Relaxed structures: Fm-3m HfO2(111) on P63/m Ca5P3O12F(0001)

7 cells of HfO2(111) on 1 of Ca5P3O12F(0001), with [2-31] along [11-20]; the film is strained by −1.1% and −1.1% in the plane and +1.5% along its normal. The learned potential PET-MAD placed the film on the substrate, for up to three pairs of terminations. DFT then relaxed up to 6 Å on each side of the interface, with the rest of the substrate held and the rest of the film rigid, and the same atoms of each slab alone.

The strained slab of Fm-3m HfO2(111) alone (49 Hf and 98 O atoms), relaxed in r2SCAN+rVV10:
147
Lattice="9.3198 0 0 -4.6599 8.0712 0 0 0 33.6" pbc="T T F"
O 3.989 0.77 7.152
O 0.661 1.923 7.152
O 6.652 3.076 7.152
O 3.324 4.229 7.152
O -0.005 5.382 7.152
O -3.333 6.535 7.152
O 2.658 7.688 7.152
Hf 1.992 0.386 7.964
Hf 7.983 1.539 7.964
Hf 4.654 2.692 7.964
Hf 1.326 3.845 7.964
Hf -2.003 4.998 7.964
Hf 3.989 6.151 7.964
Hf 0.66 7.304 7.964
O 9.315 0.002 8.715
O 5.986 1.154 8.715
O 2.658 2.308 8.715
O -0.671 3.461 8.715
O 5.321 4.614 8.715
O 1.992 5.767 8.715
O -1.336 6.92 8.715
O 1.991 0.386 10.121
O 7.982 1.539 10.121
O 4.654 2.692 10.121
O 1.325 3.845 10.121
O -2.003 4.998 10.121
O 3.988 6.151 10.121
O 0.66 7.304 10.121
Hf 9.313 0.002 10.879
Hf 5.985 1.155 10.879
Hf 2.657 2.308 10.879
Hf -0.672 3.461 10.879
Hf 5.319 4.614 10.879
Hf 1.991 5.767 10.879
Hf -1.338 6.92 10.879
O 3.988 0.771 11.63
O 0.66 1.924 11.63
O 6.651 3.077 11.63
O 3.322 4.23 11.63
O -0.006 5.383 11.63
O -3.334 6.536 11.63
O 2.657 7.689 11.63
O 9.313 0.003 13.098
O 5.984 1.156 13.098
O 2.656 2.309 13.098
O -0.672 3.462 13.098
O 5.319 4.615 13.098
O 1.99 5.768 13.098
O -1.338 6.921 13.098
Hf 3.987 0.771 13.847
Hf 0.659 1.924 13.847
Hf 6.65 3.077 13.847
Hf 3.322 4.23 13.847
Hf -0.007 5.383 13.847
Hf -3.335 6.536 13.847
Hf 2.656 7.689 13.847
O 1.99 0.387 14.595
O 7.981 1.54 14.595
O 4.653 2.693 14.595
O 1.324 3.846 14.595
O -2.004 4.999 14.595
O 3.987 6.152 14.595
O 0.659 7.305 14.595
O 3.987 0.771 16.05
O 0.659 1.924 16.05
O 6.65 3.077 16.05
O 3.322 4.23 16.05
O -0.007 5.383 16.05
O -3.335 6.536 16.05
O 2.656 7.689 16.05
Hf 1.99 0.387 16.799
Hf 7.981 1.54 16.799
Hf 4.653 2.693 16.799
Hf 1.324 3.846 16.799
Hf -2.004 4.999 16.799
Hf 3.987 6.152 16.799
Hf 0.659 7.305 16.799
O 9.313 0.003 17.547
O 5.984 1.156 17.547
O 2.656 2.309 17.547
O -0.673 3.462 17.547
O 5.319 4.615 17.547
O 1.99 5.768 17.547
O -1.338 6.921 17.547
O 1.99 0.387 19.003
O 7.981 1.54 19.003
O 4.653 2.693 19.003
O 1.325 3.846 19.003
O -2.004 4.999 19.003
O 3.987 6.152 19.003
O 0.659 7.305 19.003
Hf 9.313 0.003 19.752
Hf 5.984 1.156 19.752
Hf 2.656 2.309 19.752
Hf -0.673 3.462 19.752
Hf 5.319 4.615 19.752
Hf 1.99 5.768 19.752
Hf -1.338 6.921 19.752
O 3.987 0.771 20.5
O 0.659 1.924 20.5
O 6.65 3.077 20.5
O 3.322 4.23 20.5
O -0.007 5.383 20.5
O -3.335 6.536 20.5
O 2.656 7.689 20.5
O 9.312 0.004 21.966
O 5.983 1.157 21.966
O 2.655 2.31 21.966
O -0.674 3.463 21.966
O 5.318 4.616 21.966
O 1.989 5.769 21.966
O -1.339 6.922 21.966
Hf 3.983 0.769 22.714
Hf 0.655 1.922 22.714
Hf 6.646 3.075 22.714
Hf 3.317 4.228 22.714
Hf -0.011 5.381 22.714
Hf -3.339 6.534 22.714
Hf 2.652 7.687 22.714
O 1.989 0.389 23.473
O 7.981 1.542 23.473
O 4.652 2.695 23.473
O 1.324 3.848 23.473
O -2.005 5.001 23.473
O 3.986 6.154 23.473
O 0.658 7.307 23.473
O 3.986 0.774 24.877
O 0.658 1.927 24.877
O 6.649 3.08 24.877
O 3.321 4.233 24.877
O -0.008 5.386 24.877
O -3.336 6.539 24.877
O 2.655 7.692 24.877
Hf 1.985 0.388 25.628
Hf 7.976 1.541 25.628
Hf 4.647 2.694 25.628
Hf 1.319 3.847 25.628
Hf -2.01 5 25.628
Hf 3.982 6.153 25.628
Hf 0.653 7.306 25.628
O 9.314 0.005 26.448
O 5.985 1.158 26.448
O 2.657 2.311 26.448
O -0.672 3.464 26.448
O 5.319 4.617 26.448
O 1.991 5.77 26.448
O -1.338 6.923 26.448
